Relaxed structures from a DFT study of interstitial H in amorphous In-Ga-Zn oxide (In:Ga:Zn = 4:1:1)

They can include metastable forms and reference structures, such as a clean host or a free molecule. Learned potentials proposed many of the starting structures, and made any amorphous part.

A periodic cell (Ga12HIn48O102Zn12, charge +1), relaxed in HSE06:
175
Lattice="13.2307 0 0 0 13.2307 0 0 0 13.2307" pbc="T T T"
O 5.978 7.118 0.046
O 5.413 4.295 0.061
Ga 2.468 10.033 0.057
O 10.949 4.571 0.256
O 0.707 9.659 0.291
In 7.398 8.579 0.448
In 7.879 0.503 0.472
O 3.178 2.135 0.475
Ga 10.898 2.804 0.504
In 9.424 5.917 0.661
Ga 12.727 8.278 0.87
In 12.904 11.334 0.997
Zn 5.055 11.447 1.041
In 4.566 5.951 1.098
O 8.734 10.056 1.111
In 7.1 3.712 1.196
O 11.508 9.713 1.179
O 1.005 12.958 1.286
In 1.874 3.471 1.411
O 11.152 7.046 1.415
O 11.324 12.767 1.387
O 3.872 12.954 1.501
O 3.365 10.405 1.606
O 0.323 5.066 1.86
O 6.103 9.951 1.921
O 8.373 7.391 1.971
In 12.732 1.051 2.122
O 6.572 1.823 2.083
O 8.725 4.508 2.223
O 11.023 2.364 2.284
O 3.187 4.799 2.271
O 3.586 7.377 2.287
In 10.041 8.724 2.328
Ga 4.915 0.923 2.372
O 0.423 7.705 2.434
O 8.378 12.923 2.409
Zn 1.878 6.365 2.527
O 6.004 5.131 2.592
Zn 2.302 11.821 2.572
In 4.482 9.078 2.921
In 7.639 10.96 2.867
O 0.899 2.376 2.955
O 0.427 10.839 3.088
In 12.11 6.223 3.179
In 10.321 12.374 3.151
O 3.913 2.15 3.288
In 7.471 6.386 3.527
O 5.798 12.901 3.47
In 10.068 3.569 3.685
O 9.623 10.436 3.655
In 4.729 3.976 3.788
O 11.4 8.203 3.896
O 12.053 0.072 3.984
In 0.081 9.051 4.027
In 7.385 0.987 4.088
O 1.932 12.717 4.229
O 10.501 5.458 4.282
O 5.902 7.912 4.259
In 2.401 1.404 4.428
O 3.872 10.302 4.463
Zn 0.162 3.585 4.599
O 8.649 2.499 4.716
O 0.267 5.571 4.671
O 8.623 7.823 4.861
O 6.942 10.811 4.921
O 6.03 2.71 5.043
In 0.169 11.955 4.958
O 9.432 13.048 4.984
O 3.994 5.216 5.197
Zn 4.583 6.949 5.173
O 1.501 8.112 5.231
In 5.102 11.923 5.207
O 11.611 2.89 5.286
O 7.55 5.309 5.265
In 10.368 9.222 5.432
O 1.476 2.667 5.648
O 12.263 10.226 5.623
In 11.111 0.864 5.751
Ga 7.588 3.57 5.848
In 7.133 8.912 5.791
O 3.849 0.341 5.923
O 6.713 0.113 6.092
In 9.365 6.136 6.074
Ga 0.93 6.545 6.095
In 2.886 9.497 6.125
In 8.309 12.036 6.399
O 1.497 10.985 6.639
O 10.633 7.596 6.727
O 3.79 7.757 6.741
O 8.878 10.041 6.7
In 5.295 1.677 6.763
O 12.524 12.846 6.755
O 9.373 4.209 6.976
Zn 3.618 4.887 7.011
O 4.389 10.959 7.067
O 1.633 5.123 7.157
In 11.236 3.408 7.381
In 2.77 12.461 7.367
O 10.265 1.512 7.543
Zn 12.844 10.831 7.529
O 3.869 3.03 7.552
O 6.932 3.357 7.595
In 1.687 2.858 7.662
O 0.312 7.213 7.739
O 6.462 8.472 7.711
O 12.881 2.431 8.165
O 8.3 6.223 8.152
O 1.912 0.863 8.335
O 9.136 12.202 8.34
In 11.682 7.69 8.414
O 12.038 5.131 8.482
In 4.751 7.429 8.542
Ga 8.198 4.423 8.597
Zn 9.567 10.284 8.565
In 12.944 0.47 8.703
O 11.515 9.802 8.656
O 5.201 1.006 8.761
O 4.301 5.446 8.767
Ga 0.688 5.543 8.751
Ga 9.751 0.585 9.031
Zn 5.327 3.598 8.996
Ga 7.615 7.681 8.96
In 4.948 10.795 9.076
O 0.189 11.807 9.294
O 3.312 12.053 9.408
Zn 6.791 0.377 9.481
O 1.477 3.853 9.567
O 8.795 8.857 9.672
O 4.229 9.014 9.765
In 3.401 1.006 9.919
O 9.605 3.989 9.856
O 6.584 11.717 9.857
O 8.35 1.257 10.022
O 11.254 0.489 10.106
O 6.925 4.146 10.135
Ga 11.102 5.025 10.107
O 1.602 6.388 10.128
O 10.914 6.896 10.216
O 6.336 7.151 10.208
O 0.825 9.576 10.439
Zn 1.846 11.249 10.415
O 4.102 3.031 10.571
In 3.049 4.907 10.557
In 12.249 10.551 10.581
Ga 9.792 8.115 11.085
O 1.659 1.095 11.211
O 12.318 4.297 11.219
In 0.543 2.815 11.297
In 8.358 2.953 11.329
In 1.385 7.929 11.407
O 10.645 9.638 11.522
In 4.932 8.182 11.613
In 6.397 5.549 11.678
O 4.247 6.081 11.717
In 7.363 11.327 11.712
O 4.41 0.503 11.795
O 6.401 9.606 12.14
H 5.121 13.144 12.147
In 11.021 0.281 12.205
O 2.502 11.54 12.247
O 12.083 11.763 12.271
O 9.079 12.293 12.428
In 4.808 2.497 12.466
O 8.858 7.441 12.474
O 3.07 8.534 12.454
O 1.446 4.152 12.646
O 13.143 7.211 12.649
O 6.907 2.085 12.651
O 8.087 4.669 12.691
O 9.579 1.806 12.859
O 12.369 1.848 13.031
In 2.484 0.25 13.059
In 12.884 5.237 13.082
Zn 10.203 10.675 13.1
O 6.31 12.419 13.144

A periodic cell (Ga12HIn48O102Zn12, charge +1), relaxed in r2SCAN:
175
Lattice="13.2307 0 0 0 13.2307 0 0 0 13.2307" pbc="T T T"
O 6.038 7.115 0
In 8.154 0.257 0.128
Ga 2.668 10.001 0.138
O 0.873 9.729 0.297
O 6.405 12.414 0.269
Ga 11.013 2.817 0.396
In 9.466 5.998 0.441
In 7.318 8.77 0.452
O 3.426 2.264 0.658
Ga 12.769 8.378 0.731
In 13.043 11.406 0.935
In 7.188 3.659 1.026
O 11.577 9.807 1.087
O 8.771 10.103 1.119
In 4.797 5.986 1.211
O 1.156 13.027 1.221
O 11.204 7.101 1.253
In 1.795 3.634 1.36
O 2.911 5.324 1.435
O 11.597 12.89 1.4
O 0.127 5.072 1.721
O 3.483 10.579 1.652
Zn 5.251 11.85 1.681
O 3.84 13.164 1.808
O 8.445 7.363 1.874
Ga 4.464 1.603 2.128
O 8.863 4.367 2.065
Zn 1.964 6.78 2.101
O 6.225 9.86 2.131
O 11.317 2.438 2.173
In 10.082 8.76 2.197
O 8.551 13.035 2.226
O 6.282 2.175 2.299
O 0.431 7.806 2.343
In 13.041 1.004 2.439
O 6.177 5.153 2.553
O 3.852 7.431 2.619
Zn 2.417 11.946 2.84
O 0.988 2.634 2.992
In 7.696 11.033 2.989
In 10.395 12.358 3.018
In 12.095 6.249 3.061
In 4.458 9.357 3.06
O 0.509 10.943 3.143
In 8.049 5.966 3.369
O 6.134 12.588 3.481
O 3.901 2.577 3.554
In 10.255 3.518 3.596
O 9.676 10.424 3.631
In 7.503 0.971 3.728
O 11.397 8.206 3.815
O 1.568 0.047 4.028
In 0.111 9.113 4.01
O 11.917 0.104 4.059
In 5.537 3.837 4.111
O 10.222 5.553 4.088
O 3.566 10.775 4.327
Zn 4.274 6.794 4.434
O 8.934 2.29 4.615
Zn 0.119 3.579 4.608
O 0.049 5.543 4.684
In 2.602 1.654 4.856
O 8.228 7.555 4.912
O 9.218 12.904 4.923
O 7.413 4.781 5.014
O 4.162 5.099 4.996
O 4.93 8.455 5.043
In 0.184 12.076 5.015
O 1.605 8.011 5.083
O 6.938 10.68 5.059
O 6.386 2.174 5.168
O 11.538 2.935 5.326
In 5.172 11.886 5.286
In 10.38 9.227 5.395
O 12.272 10.195 5.586
In 10.852 0.862 5.717
O 0.934 2.348 5.818
O 3.858 0.186 5.942
Ga 7.935 3.234 5.937
In 6.897 8.789 5.913
Ga 0.914 6.497 6
In 3.032 9.395 5.975
In 9.248 6.121 6.119
In 8.24 11.869 6.439
O 1.494 10.948 6.467
O 10.682 7.509 6.584
O 3.601 2.778 6.702
O 8.891 9.858 6.714
Zn 3.704 4.749 6.792
O 12.357 12.826 6.755
In 5.33 1.533 6.86
O 9.4 4.195 6.927
O 1.684 5.089 7.031
O 4.325 10.768 6.983
O 6.503 12.913 6.963
In 2.751 12.305 7.42
In 11.289 3.346 7.467
O 3.159 7.818 7.453
Zn 12.9 10.741 7.457
O 10.173 1.529 7.564
O 7.053 3.2 7.585
In 1.632 2.813 7.667
O 0.409 7.234 7.68
H 2.258 7.778 7.833
O 6.278 8.677 7.906
O 8.133 6.228 8.038
O 1.941 0.813 8.329
In 11.713 7.653 8.309
O 9.161 12.111 8.324
O 4.565 5.096 8.436
O 12.093 5.17 8.355
O 12.83 2.408 8.641
Ga 8.158 4.406 8.562
O 11.597 9.752 8.622
Zn 9.649 10.254 8.555
In 12.946 0.34 8.652
Ga 0.8 5.531 8.691
O 5.216 1.395 8.937
Ga 7.532 7.73 8.928
In 5.124 10.386 8.851
Ga 9.728 0.487 9.052
In 4.398 7.018 9.06
O 0.397 11.69 9.129
Zn 6.777 0.137 9.158
Zn 5.401 3.454 9.153
O 3.49 11.975 9.369
O 1.567 3.878 9.482
O 8.845 8.814 9.561
O 9.676 3.978 9.725
O 4.075 8.932 9.934
O 11.281 0.263 10.017
In 3.386 0.932 9.968
O 8.272 1.161 9.955
Ga 11.118 5.084 10.007
O 1.853 6.413 9.986
O 6.268 11.682 9.961
O 7.007 4.107 10.124
O 10.893 6.921 10.123
O 6.389 7.202 10.249
Zn 2.121 11.062 10.343
O 0.987 9.548 10.444
In 12.405 10.576 10.527
O 4.055 3.052 10.655
In 0.356 2.724 11.005
O 12.512 4.548 10.99
In 2.837 4.721 10.985
Ga 9.819 8.192 11.006
In 8.467 2.88 11.249
O 4.308 6.148 11.198
O 1.694 1.1 11.257
In 1.577 7.898 11.381
O 10.841 9.602 11.502
In 6.456 5.57 11.607
In 4.917 8.214 11.732
O 4.401 0.455 11.813
In 5.363 11.744 11.844
O 12.61 11.874 12.128
In 11.278 0.231 12.17
O 3.071 11.386 12.181
In 4.983 2.406 12.387
O 8.818 7.604 12.396
O 6.003 9.812 12.365
O 9.548 12.326 12.411
O 1.438 4.052 12.48
O 8.15 4.697 12.571
O 0.017 7.265 12.564
O 7.038 2.04 12.721
O 12.405 1.983 12.664
O 9.671 1.852 12.759
O 3.089 8.299 12.774
In 12.858 5.283 12.937
In 2.6 0.252 13.05
Zn 10.116 10.607 12.982
O 5.457 4.337 13.145
O 10.911 4.577 13.187

A periodic cell (Ga12HIn48O102Zn12, charge +1), relaxed in HSE06:
175
Lattice="13.2307 0 0 0 13.2307 0 0 0 13.2307" pbc="T T T"
O 10.929 4.596 0.032
O 6.02 7.116 0.001
In 8.147 0.264 0.142
Ga 2.665 10.006 0.145
O 0.873 9.749 0.317
O 6.407 12.414 0.263
Ga 10.995 2.819 0.388
In 9.457 6.001 0.45
In 7.313 8.766 0.452
O 3.433 2.26 0.654
Ga 12.779 8.39 0.755
In 13.029 11.416 0.919
In 7.174 3.666 1.022
O 11.577 9.809 1.083
O 8.767 10.084 1.11
In 4.798 5.986 1.222
O 1.145 13.026 1.209
In 1.805 3.632 1.335
O 11.198 7.111 1.273
O 11.587 12.871 1.421
O 2.962 5.263 1.555
O 0.187 5.15 1.712
O 3.494 10.575 1.655
Zn 5.259 11.857 1.691
O 3.846 13.171 1.805
O 8.445 7.361 1.879
Ga 4.455 1.612 2.132
O 8.834 4.37 2.062
Zn 1.907 6.69 2.132
O 6.231 9.864 2.148
O 11.278 2.433 2.163
In 10.082 8.768 2.189
O 8.544 13.036 2.238
O 6.274 2.175 2.291
In 13.002 1.004 2.399
O 0.433 7.824 2.361
O 6.166 5.152 2.562
O 3.848 7.439 2.608
Zn 2.418 11.941 2.843
O 0.936 2.628 2.905
In 7.698 11.028 3.002
In 10.387 12.367 3.036
In 12.081 6.269 3.067
In 4.461 9.352 3.058
O 0.524 10.941 3.161
In 8.043 5.961 3.364
O 6.151 12.582 3.502
O 3.905 2.563 3.573
In 10.231 3.511 3.585
O 9.671 10.43 3.62
In 7.485 0.983 3.717
O 11.394 8.228 3.816
O 11.939 0.094 4.049
In 0.117 9.12 4.017
O 1.614 0.035 4.063
In 5.535 3.838 4.118
O 10.227 5.54 4.07
O 3.597 10.761 4.338
Zn 4.277 6.788 4.401
O 8.907 2.293 4.591
Zn 0.131 3.573 4.555
O 0.053 5.553 4.666
In 2.647 1.624 4.888
O 8.192 7.528 4.921
O 9.257 12.905 4.937
O 7.423 4.772 4.998
O 4.218 5.112 5.036
O 4.93 8.449 5.04
In 0.207 12.077 5.008
O 1.594 8.023 5.11
O 6.948 10.675 5.073
O 6.377 2.178 5.171
O 11.542 2.917 5.289
In 5.189 11.873 5.3
In 10.402 9.241 5.397
O 12.286 10.197 5.585
In 10.891 0.847 5.713
O 0.994 2.394 5.772
Ga 7.938 3.236 5.929
In 6.887 8.784 5.903
O 3.888 0.172 5.97
Ga 0.903 6.496 6.002
In 3.045 9.394 5.979
In 9.235 6.122 6.113
In 8.261 11.878 6.435
O 1.512 10.955 6.481
O 10.658 7.512 6.584
O 3.612 2.76 6.736
O 8.918 9.878 6.696
O 12.386 12.826 6.742
Zn 3.687 4.734 6.803
In 5.348 1.526 6.868
O 9.409 4.202 6.911
O 1.674 5.091 7.036
O 4.334 10.762 6.994
O 6.524 12.911 6.954
In 11.293 3.346 7.409
In 2.764 12.305 7.426
O 10.172 1.532 7.527
O 3.174 7.825 7.463
Zn 12.91 10.747 7.459
O 7.066 3.204 7.579
In 1.617 2.797 7.657
O 0.377 7.211 7.677
H 2.279 7.768 7.84
O 6.296 8.665 7.899
O 8.13 6.216 8.03
O 1.947 0.807 8.337
In 11.693 7.648 8.301
O 9.171 12.119 8.32
O 12.086 5.142 8.364
O 12.833 2.397 8.506
O 4.528 5.1 8.462
Zn 9.656 10.253 8.547
In 12.942 0.349 8.64
Ga 8.16 4.403 8.563
O 11.607 9.738 8.62
Ga 0.775 5.515 8.683
O 5.214 1.391 8.938
Ga 7.548 7.718 8.923
In 5.125 10.387 8.852
Ga 9.725 0.51 9.024
In 4.466 7.033 9.035
Zn 6.778 0.134 9.17
Zn 5.396 3.456 9.155
O 0.362 11.705 9.152
O 3.479 11.976 9.369
O 1.535 3.852 9.486
O 8.863 8.794 9.549
O 9.65 3.991 9.739
O 8.274 1.173 9.941
O 4.119 8.92 9.919
O 11.278 0.331 9.997
In 3.389 0.931 9.973
Ga 11.118 5.063 10
O 1.769 6.388 10.019
O 6.244 11.679 9.969
O 6.997 4.108 10.128
O 10.904 6.906 10.116
O 6.405 7.188 10.245
Zn 2.106 11.091 10.361
O 0.988 9.565 10.472
In 12.401 10.559 10.53
O 4.049 3.051 10.663
In 2.845 4.732 10.925
O 12.461 4.488 11.035
Ga 9.827 8.178 11.003
In 0.395 2.735 11.081
In 8.448 2.882 11.245
O 4.301 6.159 11.176
O 1.712 1.112 11.281
In 1.553 7.897 11.375
O 10.82 9.612 11.479
In 6.449 5.567 11.609
In 4.908 8.209 11.73
O 4.403 0.457 11.813
In 5.365 11.74 11.854
In 11.255 0.244 12.13
O 12.553 11.869 12.122
O 3.075 11.398 12.196
In 4.977 2.409 12.386
O 8.832 7.599 12.4
O 5.987 9.801 12.374
O 9.54 12.352 12.427
O 1.457 4.094 12.479
O 8.141 4.703 12.574
O 0.012 7.28 12.581
O 9.658 1.869 12.74
O 7.029 2.045 12.726
O 12.391 1.968 12.675
O 3.072 8.323 12.732
In 12.852 5.304 12.941
Zn 10.107 10.618 12.972
In 2.617 0.246 13.066
O 5.455 4.342 13.141

A periodic cell (Ga12HIn48O102Zn12, charge +1), relaxed in r2SCAN:
175
Lattice="13.2307 0 0 0 13.2307 0 0 0 13.2307" pbc="T T T"
O 6.06 7.108 0.001
Ga 2.575 9.924 0.143
O 0.761 9.682 0.247
O 10.966 4.631 0.269
O 6.357 12.355 0.341
In 7.292 8.763 0.393
In 7.912 0.458 0.468
Ga 10.91 2.864 0.53
O 3.478 2.045 0.64
In 9.416 6.003 0.626
Ga 12.743 8.292 0.851
In 4.565 5.931 0.972
In 12.911 11.335 0.981
O 11.512 9.722 1.132
O 8.741 10.105 1.116
In 7.128 3.746 1.181
O 1.023 12.963 1.213
In 1.96 3.399 1.418
O 11.152 7.078 1.415
O 11.333 12.803 1.35
O 3.704 12.884 1.536
Zn 5.116 11.55 1.627
O 3.359 10.333 1.729
O 0.379 5.052 1.856
O 8.343 7.46 1.924
Ga 4.664 1.106 2.122
In 12.777 1.074 2.099
O 6.413 1.914 2.052
O 6.151 9.875 2.069
O 8.739 4.555 2.222
O 3.233 4.778 2.223
O 3.588 7.326 2.218
O 11.053 2.391 2.301
In 10.037 8.737 2.33
O 0.441 7.707 2.407
O 6.007 5.171 2.539
Zn 1.898 6.347 2.474
O 8.398 13.021 2.471
Zn 2.266 11.779 2.589
In 7.707 10.994 2.867
O 0.94 2.377 2.968
In 4.487 8.967 2.972
O 0.407 10.847 3.066
In 12.115 6.222 3.168
In 10.366 12.446 3.17
O 5.639 12.893 3.304
O 3.848 2.184 3.361
In 7.493 6.404 3.482
O 9.679 10.469 3.644
In 10.059 3.575 3.709
In 4.731 4.013 3.745
O 11.412 8.205 3.902
O 12.136 0.122 3.97
In 7.186 1.083 3.958
In 0.105 9.041 4.024
O 10.485 5.489 4.276
O 5.898 7.88 4.341
O 1.977 12.667 4.262
O 3.862 10.267 4.447
In 2.413 1.368 4.528
Zn 0.152 3.572 4.597
O 8.612 2.465 4.678
O 0.274 5.542 4.66
O 8.615 7.873 4.858
O 6.951 10.863 4.91
O 6.004 2.75 5.018
In 0.185 11.951 4.966
In 5.06 11.943 5.111
O 9.599 12.985 5.06
O 3.917 5.182 5.202
O 7.547 5.317 5.229
Zn 4.627 6.864 5.234
O 1.547 8.062 5.192
O 11.593 2.932 5.319
In 10.375 9.257 5.434
O 12.3 10.213 5.631
O 1.305 2.53 5.712
In 11.189 0.889 5.783
Ga 7.589 3.574 5.814
In 7.118 8.964 5.818
O 6.696 0.159 5.956
O 3.857 0.339 5.966
In 9.354 6.173 6.058
Ga 0.961 6.511 6.08
In 2.913 9.442 6.116
In 8.296 12.086 6.356
O 1.522 10.93 6.64
O 10.632 7.623 6.741
O 8.872 10.073 6.708
In 5.339 1.675 6.774
O 3.813 7.697 6.779
O 12.574 12.839 6.779
O 9.37 4.249 6.98
Zn 3.648 4.841 7.038
O 4.426 10.925 6.968
O 1.646 5.086 7.157
In 11.227 3.42 7.447
In 2.798 12.398 7.395
O 3.853 2.98 7.543
Zn 12.899 10.806 7.526
O 10.251 1.52 7.561
O 6.93 3.37 7.561
In 1.68 2.831 7.692
O 0.362 7.225 7.724
O 6.384 8.716 7.829
O 8.151 6.279 8.076
O 12.866 2.418 8.282
O 1.961 0.829 8.372
In 11.723 7.729 8.41
O 8.978 12.227 8.384
O 12.068 5.161 8.492
Ga 8.178 4.466 8.566
In 4.691 7.356 8.616
Zn 9.567 10.338 8.566
In 13.002 0.428 8.741
O 11.529 9.856 8.651
O 5.35 1.109 8.818
O 4.313 5.358 8.811
Ga 0.721 5.547 8.751
In 5.144 10.561 8.87
Ga 9.761 0.569 9.036
Zn 5.362 3.484 9.025
Ga 7.584 7.754 8.961
O 0.348 11.766 9.252
O 3.473 11.953 9.379
Zn 6.853 0.227 9.564
O 1.487 3.832 9.588
O 8.85 8.858 9.616
O 9.644 4.03 9.808
O 4.105 8.984 9.769
In 3.467 0.953 9.911
O 11.275 0.363 10.098
O 8.392 1.205 10.087
O 6.965 4.138 10.117
Ga 11.135 5.07 10.126
O 1.65 6.369 10.127
O 6.368 11.676 10.08
O 10.947 6.937 10.231
O 6.314 7.192 10.208
Zn 2.074 11.033 10.317
O 0.877 9.548 10.415
O 4.119 2.99 10.582
In 3.047 4.837 10.634
In 12.334 10.626 10.56
Ga 9.82 8.188 11.066
O 1.673 1.046 11.25
O 12.353 4.311 11.227
In 0.541 2.776 11.277
In 8.447 2.957 11.309
In 1.363 7.897 11.423
O 10.708 9.711 11.487
In 4.839 8.143 11.634
H 8.832 12.195 11.637
O 4.418 0.411 11.738
In 6.454 5.56 11.658
O 4.25 6.041 11.77
In 5.293 11.711 11.903
In 11.181 0.328 12.248
O 2.988 11.34 12.195
O 12.317 11.854 12.227
O 5.895 9.762 12.333
In 4.954 2.379 12.394
O 8.832 7.582 12.453
O 9.281 12.367 12.478
O 7.019 2.042 12.633
O 1.547 4.072 12.642
O 13.097 7.196 12.637
O 3.005 8.341 12.587
O 8.161 4.691 12.657
O 9.663 1.833 12.846
In 2.554 0.174 13.006
O 12.444 1.939 13.066
In 12.94 5.203 13.093
Zn 10.151 10.592 13.085
O 5.474 4.248 13.205

A periodic cell (Ga12HIn48O102Zn12, charge +1), relaxed in HSE06:
175
Lattice="13.2307 0 0 0 13.2307 0 0 0 13.2307" pbc="T T T"
Ga 2.588 9.934 0.139
O 10.961 4.617 0.238
O 0.78 9.704 0.28
O 6.34 12.366 0.342
In 7.303 8.751 0.376
In 7.894 0.458 0.472
Ga 10.896 2.855 0.528
O 3.495 2.057 0.648
In 9.416 5.979 0.632
Ga 12.772 8.296 0.863
In 4.604 5.932 1.003
In 12.902 11.335 0.992
O 11.53 9.704 1.131
O 8.757 10.075 1.095
In 7.125 3.739 1.167
O 1.007 12.962 1.189
O 11.161 7.057 1.416
O 11.335 12.791 1.389
In 1.969 3.4 1.464
O 3.687 12.907 1.551
O 3.373 10.348 1.724
Zn 5.118 11.584 1.657
O 0.366 5.078 1.903
O 8.35 7.438 1.931
Ga 4.647 1.131 2.126
In 12.764 1.066 2.102
O 6.401 1.923 2.059
O 6.164 9.888 2.066
O 8.762 4.493 2.171
O 3.245 4.793 2.218
O 3.616 7.34 2.211
O 11.065 2.399 2.297
In 10.051 8.721 2.301
Zn 1.908 6.369 2.45
O 0.447 7.723 2.428
O 8.379 13.001 2.473
O 6.025 5.166 2.552
Zn 2.25 11.792 2.584
In 7.735 10.965 2.854
O 0.934 2.358 2.961
In 4.501 8.988 2.957
O 0.405 10.844 3.08
In 12.119 6.224 3.18
In 10.356 12.445 3.183
O 5.609 12.917 3.322
O 3.832 2.208 3.368
In 7.47 6.44 3.501
O 9.686 10.458 3.623
In 10.043 3.561 3.693
In 4.74 4.017 3.749
O 11.405 8.207 3.891
O 12.128 0.117 3.981
In 7.162 1.083 3.951
In 0.091 9.045 4.033
O 10.488 5.462 4.257
O 5.904 7.889 4.331
O 1.949 12.683 4.262
In 2.401 1.37 4.518
O 3.885 10.257 4.457
Zn 0.143 3.582 4.633
O 8.595 2.456 4.656
O 0.223 5.556 4.715
O 8.609 7.862 4.871
O 6.96 10.861 4.897
O 5.996 2.744 5.025
In 0.173 11.949 4.963
In 5.073 11.938 5.117
O 9.614 12.974 5.07
O 3.965 5.199 5.193
O 7.583 5.297 5.201
Zn 4.613 6.904 5.243
O 1.508 8.086 5.235
O 11.591 2.908 5.326
In 10.372 9.245 5.42
O 12.288 10.217 5.622
O 1.368 2.58 5.707
In 11.194 0.877 5.79
Ga 7.589 3.563 5.806
In 7.131 8.972 5.807
O 6.695 0.15 5.949
O 3.852 0.329 5.959
In 9.372 6.149 6.041
Ga 0.925 6.528 6.113
In 2.901 9.465 6.11
In 8.299 12.089 6.346
O 10.628 7.613 6.725
O 8.886 10.085 6.683
O 1.525 10.946 6.651
In 5.321 1.663 6.758
O 3.814 7.743 6.777
O 12.581 12.834 6.783
O 9.395 4.24 6.98
Zn 3.634 4.829 7.011
O 4.426 10.942 6.976
O 1.646 5.108 7.175
In 11.237 3.403 7.437
In 2.796 12.413 7.39
O 3.856 2.979 7.539
Zn 12.89 10.815 7.527
O 10.275 1.505 7.569
O 6.957 3.36 7.554
In 1.686 2.825 7.7
O 0.311 7.209 7.757
O 6.413 8.678 7.792
O 8.177 6.257 8.069
O 12.883 2.4 8.244
O 1.965 0.83 8.384
In 11.678 7.728 8.411
O 8.962 12.23 8.373
O 12.069 5.114 8.504
Ga 8.201 4.454 8.564
In 4.733 7.379 8.582
Zn 9.559 10.333 8.554
In 12.991 0.429 8.739
O 11.529 9.849 8.65
O 5.34 1.116 8.802
O 4.354 5.385 8.752
Ga 0.702 5.536 8.764
Ga 7.601 7.73 8.939
In 5.098 10.592 8.882
Ga 9.749 0.567 9.036
Zn 5.397 3.449 9.004
O 0.312 11.776 9.287
O 3.442 11.962 9.371
Zn 6.839 0.23 9.562
O 1.508 3.827 9.597
O 8.865 8.829 9.596
O 9.644 4.02 9.83
O 4.142 8.976 9.752
In 3.467 0.96 9.919
O 11.265 0.375 10.095
O 8.383 1.206 10.086
O 6.972 4.134 10.113
Ga 11.145 5.045 10.136
O 1.657 6.364 10.12
O 6.325 11.687 10.083
O 10.941 6.915 10.221
O 6.335 7.19 10.194
Zn 2.044 11.067 10.339
In 3.12 4.873 10.507
O 0.87 9.561 10.472
O 4.133 2.999 10.573
In 12.316 10.602 10.569
Ga 9.81 8.161 11.063
O 12.391 4.33 11.233
O 1.69 1.069 11.274
In 0.576 2.802 11.316
In 8.431 2.955 11.314
In 1.377 7.882 11.413
O 10.696 9.679 11.472
In 6.453 5.561 11.645
In 4.855 8.14 11.62
O 4.423 0.423 11.735
O 4.276 6.043 11.71
H 8.812 12.208 11.654
In 5.291 11.711 11.918
In 11.158 0.337 12.232
O 2.999 11.361 12.205
O 5.905 9.757 12.324
O 12.192 11.804 12.256
In 4.943 2.399 12.392
O 8.836 7.559 12.457
O 3.015 8.369 12.549
O 9.257 12.38 12.492
O 7.003 2.047 12.644
O 8.143 4.694 12.646
O 1.485 4.037 12.744
O 13.157 7.185 12.673
O 9.639 1.831 12.852
In 2.568 0.189 13.017
O 12.406 1.91 13.051
In 12.931 5.203 13.134
Zn 10.186 10.606 13.067
O 5.471 4.262 13.209
O 6.052 7.111 13.224
